Relaxed crystal structures

Sc3CoSb2 (Pnma), relaxed in r2SCAN:
{"group": "Pnma", "cell": {"a": 11.217, "b": 4.117, "c": 11.061}, "sites": [["Sc", "4c", 0.0606, 0.25, 0.1257], ["Sc", "4c", 0.2392, 0.25, 0.7885], ["Sc", "4c", 0.3821, 0.25, 0.0464], ["Co", "4c", 0.1279, 0.25, 0.3519], ["Sb", "4c", 0.3093, 0.25, 0.4913], ["Sb", "4c", 0.4981, 0.25, 0.8068]]}

Sc4CoSb4 (P-43m), relaxed in r2SCAN:
{"group": "P-43m", "cell": {"a": 5.971}, "sites": [["Co", "1a", 0, 0, 0], ["Sc", "4e", 0.2581, 0.2581, 0.2581], ["Sb", "4e", 0.7529, 0.7529, 0.7529]]}
